Relaxed structures from a DFT study of these cases:
- pseudomorphic Ir on Co(0001)
- Ir (Fm-3m)

They can include metastable forms and reference structures, such as a clean host or a free molecule. Learned potentials proposed many of the starting structures, and made any amorphous part.

Whole layers (Co8Ir, net moment 14.4 μB), relaxed in r2SCAN+rVV10 with the first 2 atoms held:
9
Lattice="2.4639 0 0 1.232 2.1338 0 0 0 36" pbc="T T F"
Co 0 0 2
Co 2.464 1.423 4.003
Co 0 0 6.061
Co 2.464 1.423 8.023
Co 0 0 10.083
Co 2.464 1.423 12.044
Co 0 0 14.101
Co 2.464 1.422 16.078
Ir 0 0 18.253

Whole layers (Co8Ir, net moment 14.5 μB), relaxed in r2SCAN+rVV10 with the first 2 atoms held:
9
Lattice="2.4639 0 0 1.232 2.1338 0 0 0 36" pbc="T T F"
Co 0 0 2
Co 2.464 1.423 4.003
Co 2.464 0.001 6.056
Co 2.464 1.424 8.023
Co 2.464 0.002 10.069
Co 2.464 1.424 12.045
Co 2.464 0.001 14.064
Co 2.464 1.422 16.076
Ir 1.232 0.71 18.253

Whole layers (Co8Ir, net moment 13 μB), relaxed in PBEsol with the first 2 atoms held:
9
Lattice="2.4567 0 0 1.2284 2.1276 0 0 0 35.8949" pbc="T T F"
Co 0 0 1.994
Co 2.457 1.418 3.992
Co 0 0 5.995
Co 2.457 1.418 7.968
Co 0 0 9.959
Co 2.457 1.418 11.937
Co 0 0 13.931
Co 2.457 1.418 15.898
Ir 0 0 18.044

Whole layers (Co8Ir, net moment 13.1 μB), relaxed in rev-vdW-DF2 with the first 2 atoms held:
9
Lattice="2.4786 0 0 1.2393 2.1465 0 0 0 36.2149" pbc="T T F"
Co 0 0 2.012
Co 2.479 1.431 4.027
Co 0 0 6.048
Co 2.479 1.431 8.039
Co 0 0 10.048
Co 2.479 1.431 12.042
Co 0 0 14.053
Co 2.479 1.431 16.037
Ir 0 0 18.202

Whole layers (Co8Ir, net moment 13.8 μB), relaxed in RPBE with the first 2 atoms held:
9
Lattice="2.5156 0 0 1.2578 2.1786 0 0 0 36.7553" pbc="T T F"
Co 0 0 2.042
Co 2.516 1.452 4.087
Co 0 0 6.149
Co 2.516 1.452 8.172
Co 0 0 10.223
Co 2.516 1.452 12.247
Co 0 0 14.296
Co 2.516 1.452 16.32
Ir 0 0 18.503

Whole layers (Co8Ir2, net moment 14 μB), relaxed in r2SCAN+rVV10 with the first 2 atoms held:
10
Lattice="2.4639 0 0 1.232 2.1338 0 0 0 36" pbc="T T F"
Co 0 0 2
Co 2.464 1.423 4.003
Co 2.465 0.003 6.06
Co 2.466 1.427 8.022
Co 2.467 0.008 10.085
Co 2.468 1.432 12.049
Co 2.469 0.012 14.104
Co 2.469 1.435 16.068
Ir 2.47 0.014 18.238
Ir 2.47 1.437 20.601

Whole layers (Co8Ir2, net moment 12.7 μB), relaxed in PBEsol with the first 2 atoms held:
10
Lattice="2.4567 0 0 1.2284 2.1276 0 0 0 35.8949" pbc="T T F"
Co 0 0 1.994
Co 2.457 1.418 3.992
Co 2.457 0.002 5.995
Co 2.458 1.421 7.968
Co 2.458 0.004 9.957
Co 2.459 1.423 11.935
Co 2.459 0.005 13.93
Co 2.459 1.424 15.9
Ir 2.459 0.006 18.038
Ir 2.46 1.425 20.401

Whole layers (Co8Ir2, net moment 12.9 μB), relaxed in rev-vdW-DF2 with the first 2 atoms held:
10
Lattice="2.4786 0 0 1.2393 2.1465 0 0 0 36.2149" pbc="T T F"
Co 0 0 2.012
Co 2.479 1.431 4.027
Co 1.237 2.141 6.049
Co 2.474 1.422 8.04
Co 1.232 2.134 10.048
Co 2.47 1.415 12.043
Co 1.229 2.127 14.058
Co 2.466 1.409 16.043
Ir 1.226 2.122 18.2
Ir 2.464 1.405 20.58

Whole layers (Co8Ir2, net moment 13.4 μB), relaxed in RPBE with the first 2 atoms held:
10
Lattice="2.5156 0 0 1.2578 2.1786 0 0 0 36.7553" pbc="T T F"
Co 0 0 2.042
Co 2.516 1.452 4.087
Co 1.256 2.174 6.149
Co 2.513 1.445 8.172
Co 1.253 2.168 10.222
Co 2.51 1.439 12.247
Co 1.251 2.162 14.302
Co 2.508 1.434 16.32
Ir 1.25 2.159 18.5
Ir 2.508 1.432 20.876

Whole layers (Co8Ir2, net moment 14.1 μB), relaxed in r2SCAN+rVV10 with the first 2 atoms held:
10
Lattice="2.4639 0 0 1.232 2.1338 0 0 0 36" pbc="T T F"
Co 0 0 2
Co 2.464 1.423 4.003
Co 3.695 2.133 6.06
Co 2.463 1.422 8.022
Co 3.694 2.133 10.084
Co 2.462 1.422 12.048
Co 3.694 2.133 14.102
Co 2.462 1.422 16.063
Ir 3.694 2.133 18.232
Ir 1.23 0.711 20.585

Whole layers (Co8Ir2, net moment 14.1 μB), relaxed in r2SCAN+rVV10 with the first 2 atoms held:
10
Lattice="2.4639 0 0 1.232 2.1338 0 0 0 36" pbc="T T F"
Co 0 0 2
Co 2.464 1.423 4.003
Co 0 0 6.062
Co 2.463 1.423 8.024
Co 2.463 0 10.088
Co 2.463 1.423 12.051
Co 2.463 0 14.109
Co 2.463 1.423 16.072
Ir 2.463 0 18.243
Ir 2.464 1.422 20.606

Whole layers (Co8Ir2, net moment 14.1 μB), relaxed in r2SCAN+rVV10 with the first 2 atoms held:
10
Lattice="2.4639 0 0 1.232 2.1338 0 0 0 36" pbc="T T F"
Co 0 0 2
Co 2.464 1.423 4.003
Co 1.235 2.133 6.057
Co 2.468 1.422 8.022
Co 1.239 2.133 10.072
Co 2.472 1.421 12.044
Co 1.242 2.132 14.08
Co 2.476 1.421 16.074
Ir 1.245 0.71 18.249
Ir 2.479 1.421 20.599

Whole layers (Co8Ir2, net moment 14.2 μB), relaxed in r2SCAN+rVV10 with the first 2 atoms held:
10
Lattice="2.4639 0 0 1.232 2.1338 0 0 0 36" pbc="T T F"
Co 0 0 2
Co 2.464 1.423 4.003
Co 2.464 0.003 6.054
Co 2.464 1.427 8.023
Co 2.464 0.006 10.066
Co 2.464 1.43 12.046
Co 2.464 0.01 14.066
Co 2.464 1.434 16.069
Ir 1.232 0.724 18.232
Ir 2.464 0.014 20.569

Whole layers (Co8Ir3, net moment 12.6 μB), relaxed in PBEsol with the first 2 atoms held:
11
Lattice="2.4567 0 0 1.2284 2.1276 0 0 0 35.8949" pbc="T T F"
Co 0 0 1.994
Co 2.457 1.418 3.992
Co 1.229 2.127 5.993
Co 2.458 1.418 7.966
Co 1.23 2.127 9.955
Co 2.458 1.417 11.933
Co 1.23 2.126 13.926
Co 2.459 1.416 15.885
Ir 1.231 2.125 18.049
Ir 2.459 1.416 20.423
Ir 1.231 2.125 22.772

Whole layers (Co8Ir3, net moment 12.8 μB), relaxed in rev-vdW-DF2 with the first 2 atoms held:
11
Lattice="2.4786 0 0 1.2393 2.1465 0 0 0 36.2149" pbc="T T F"
Co 0 0 2.012
Co 2.479 1.431 4.027
Co 0.001 0 6.047
Co 2.479 1.431 8.037
Co 0.001 0.001 10.045
Co 2.48 1.432 12.039
Co 0.002 0.001 14.05
Co 2.48 1.432 16.026
Ir 0.001 0.001 18.208
Ir 2.481 1.432 20.6
Ir 0.003 0.002 22.967

Whole layers (Co8Ir3, net moment 13.5 μB), relaxed in RPBE with the first 2 atoms held:
11
Lattice="2.5156 0 0 1.2578 2.1786 0 0 0 36.7553" pbc="T T F"
Co 0 0 2.042
Co 2.516 1.452 4.087
Co 3.772 2.178 6.15
Co 2.514 1.452 8.172
Co 3.771 2.177 10.224
Co 2.513 1.451 12.247
Co 3.77 2.177 14.3
Co 2.512 1.451 16.311
Ir 3.77 2.177 18.517
Ir 2.512 1.451 20.916
Ir 3.77 2.177 23.279

Whole layers (Co8Ir3, net moment 14.4 μB), relaxed in r2SCAN+rVV10 with the first 2 atoms held:
11
Lattice="2.4639 0 0 1.232 2.1338 0 0 0 36" pbc="T T F"
Co 0 0 2
Co 2.464 1.423 4.003
Co 0.001 0.001 6.061
Co 2.466 1.424 8.023
Co 0.003 0.002 10.086
Co 2.466 1.425 12.047
Co 0.003 0.004 14.105
Co 2.468 1.427 16.067
Ir 0.004 0.004 18.252
Ir 1.236 0.716 20.633
Ir 2.468 1.427 22.979

Whole layers (Co8Ir3, net moment 14.4 μB), relaxed in r2SCAN+rVV10 with the first 2 atoms held:
11
Lattice="2.4639 0 0 1.232 2.1338 0 0 0 36" pbc="T T F"
Co 0 0 2
Co 2.464 1.423 4.003
Co 2.463 0.001 6.063
Co 2.463 1.425 8.025
Co 2.462 0.003 10.089
Co 2.462 1.426 12.052
Co 2.461 0.004 14.108
Co 2.461 1.426 16.071
Ir 2.46 0.004 18.255
Ir 1.228 0.715 20.63
Ir 2.46 0.003 22.982

Whole layers (Co8Ir3, net moment 14.4 μB), relaxed in r2SCAN+rVV10 with the first 2 atoms held:
11
Lattice="2.4639 0 0 1.232 2.1338 0 0 0 36" pbc="T T F"
Co 0 0 2
Co 2.464 1.423 4.003
Co 2.463 0 6.061
Co 2.463 1.423 8.023
Co 2.462 0.001 10.085
Co 2.462 1.423 12.046
Co 2.462 0.001 14.101
Co 2.462 1.424 16.062
Ir 2.461 0.002 18.262
Ir 2.461 1.424 20.652
Ir 2.461 0.002 23.005

Whole layers (Co8Ir3, net moment 14.6 μB), relaxed in r2SCAN+rVV10 with the first 2 atoms held:
11
Lattice="2.4639 0 0 1.232 2.1338 0 0 0 36" pbc="T T F"
Co 0 0 2
Co 2.464 1.423 4.003
Co 0.001 0.001 6.061
Co 2.465 1.424 8.022
Co 0.002 0.002 10.084
Co 2.466 1.425 12.044
Co 0.004 0.003 14.101
Co 2.468 1.426 16.062
Ir 0.004 0.004 18.264
Ir 2.469 1.427 20.658
Ir 1.237 0.715 23.007

Whole layers (Co8Ir3, net moment 14.6 μB), relaxed in r2SCAN+rVV10 with the first 2 atoms held:
11
Lattice="2.4639 0 0 1.232 2.1338 0 0 0 36" pbc="T T F"
Co 0 0 2
Co 2.464 1.423 4.003
Co 2.462 0.001 6.059
Co 2.461 1.423 8.022
Co 2.46 0.001 10.078
Co 2.459 1.424 12.043
Co 2.458 0.002 14.083
Co 2.457 1.425 16.069
Ir 1.224 0.713 18.273
Ir 2.456 1.425 20.664
Ir 2.456 0.002 23.017

Whole layers (Co8Ir3, net moment 14.5 μB), relaxed in r2SCAN+rVV10 with the first 2 atoms held:
11
Lattice="2.4639 0 0 1.232 2.1338 0 0 0 36" pbc="T T F"
Co 0 0 2
Co 2.464 1.423 4.003
Co 3.694 2.133 6.059
Co 2.461 1.421 8.021
Co 3.691 2.131 10.079
Co 2.458 1.419 12.041
Co 3.688 2.129 14.086
Co 2.455 1.417 16.065
Ir 1.222 0.705 18.27
Ir 2.453 1.416 20.655
Ir 1.221 0.704 23.01

Whole layers (Co8Ir3, net moment 14.3 μB), relaxed in r2SCAN+rVV10 with the first 2 atoms held:
11
Lattice="2.4639 0 0 1.232 2.1338 0 0 0 36" pbc="T T F"
Co 0 0 2
Co 2.464 1.423 4.003
Co 3.695 2.133 6.06
Co 2.463 1.422 8.023
Co 3.695 2.133 10.082
Co 2.463 1.422 12.046
Co 1.231 2.132 14.095
Co 2.463 1.421 16.07
Ir 1.231 0.71 18.256
Ir 1.231 2.132 20.623
Ir 1.231 0.71 22.98

Whole layers (Co8Ir3, net moment 14.4 μB), relaxed in r2SCAN+rVV10 with the first 2 atoms held:
11
Lattice="2.4639 0 0 1.232 2.1338 0 0 0 36" pbc="T T F"
Co 0 0 2
Co 2.464 1.423 4.003
Co 0 0 6.061
Co 2.464 1.423 8.023
Co 2.464 0.001 10.083
Co 2.464 1.423 12.046
Co 2.464 0.001 14.098
Co 2.464 1.424 16.075
Ir 1.232 0.713 18.26
Ir 2.464 0.001 20.633
Ir 2.464 1.423 22.983

Whole layers (Co8Ir3, net moment 12.5 μB), relaxed in PBEsol with the first 2 atoms held:
11
Lattice="2.4567 0 0 1.2284 2.1276 0 0 0 35.8949" pbc="T T F"
Co 0 0 1.994
Co 2.457 1.418 3.992
Co 1.229 2.127 5.993
Co 2.458 1.418 7.966
Co 1.229 2.127 9.953
Co 2.458 1.417 11.935
Co 1.23 2.126 13.921
Co 2.459 1.417 15.887
Ir 1.231 2.126 18.026
Ir 1.231 0.707 20.387
Ir 1.231 2.126 22.743

Whole layers (Co8Ir3, net moment 12.7 μB), relaxed in rev-vdW-DF2 with the first 2 atoms held:
11
Lattice="2.4786 0 0 1.2393 2.1465 0 0 0 36.2149" pbc="T T F"
Co 0 0 2.012
Co 2.479 1.431 4.027
Co 2.48 0.004 6.047
Co 2.481 1.438 8.038
Co 2.482 0.01 10.043
Co 2.483 1.444 12.043
Co 2.485 0.016 14.049
Co 2.486 1.45 16.031
Ir 2.487 0.022 18.19
Ir 1.248 0.74 20.57
Ir 2.488 0.025 22.942

Whole layers (Co8Ir3, net moment 13.3 μB), relaxed in RPBE with the first 2 atoms held:
11
Lattice="2.5156 0 0 1.2578 2.1786 0 0 0 36.7553" pbc="T T F"
Co 0 0 2.042
Co 2.516 1.452 4.087
Co 2.515 0 6.149
Co 2.515 1.453 8.173
Co 2.515 0.001 10.222
Co 2.515 1.454 12.251
Co 2.515 0.002 14.299
Co 2.515 1.454 16.314
Ir 2.515 0.003 18.5
Ir 1.258 0.731 20.886
Ir 2.516 0.004 23.254

Whole layers (Co8Ir, net moment 14.9 μB), relaxed in r2SCAN+rVV10 with the first 2 atoms held:
9
Lattice="2.4639 0 0 1.232 2.1338 0 0 0 36" pbc="T T F"
Co 0 0 2
Co 2.464 1.423 4.003
Co 0 0 6.046
Co 2.465 1.422 8.03
Co 1.233 2.133 10.043
Co 2.466 1.421 12.055
Co 1.234 2.133 14.029
Ir 2.467 1.421 16.258
Co 1.234 2.132 18.417

Whole layers (Co8Ir, net moment 14.8 μB), relaxed in r2SCAN+rVV10 with the first 2 atoms held:
9
Lattice="2.4639 0 0 1.232 2.1338 0 0 0 36" pbc="T T F"
Co 0 0 2
Co 2.464 1.423 4.003
Co 0 0 6.028
Co 2.464 1.422 8.035
Co 1.232 2.133 10.023
Co 2.464 1.422 12.064
Co 1.232 2.133 14.021
Ir 2.464 1.422 16.259
Co 1.232 0.711 18.426

Whole layers (Co8Ir, net moment 9.3 μB), relaxed in PBEsol with the first 2 atoms held:
9
Lattice="2.4567 0 0 1.2284 2.1276 0 0 0 35.8949" pbc="T T F"
Co 0 0 1.994
Co 2.457 1.418 3.992
Co 0 0 5.995
Co 2.457 1.418 7.97
Co 1.228 2.127 9.954
Co 2.457 1.418 11.947
Co 0 0 13.908
Ir 2.457 1.419 16.061
Co 1.228 0.711 18.192

Whole layers (Co8Ir, net moment 9.4 μB), relaxed in rev-vdW-DF2 with the first 2 atoms held:
9
Lattice="2.4786 0 0 1.2393 2.1465 0 0 0 36.2149" pbc="T T F"
Co 0 0 2.012
Co 2.479 1.431 4.027
Co 0 0 6.049
Co 2.479 1.431 8.042
Co 0 0 10.044
Co 2.479 1.431 12.057
Co 0 0 14.036
Ir 2.479 1.431 16.21
Co 1.239 0.715 18.364

Whole layers (Co8Ir, net moment 9.8 μB), relaxed in RPBE with the first 2 atoms held:
9
Lattice="2.5156 0 0 1.2578 2.1786 0 0 0 36.7553" pbc="T T F"
Co 0 0 2.042
Co 2.516 1.452 4.087
Co 0 0 6.145
Co 2.516 1.452 8.175
Co 0 0 10.21
Co 2.516 1.452 12.26
Co 0 0 14.271
Ir 2.516 1.454 16.469
Co 1.258 0.728 18.641
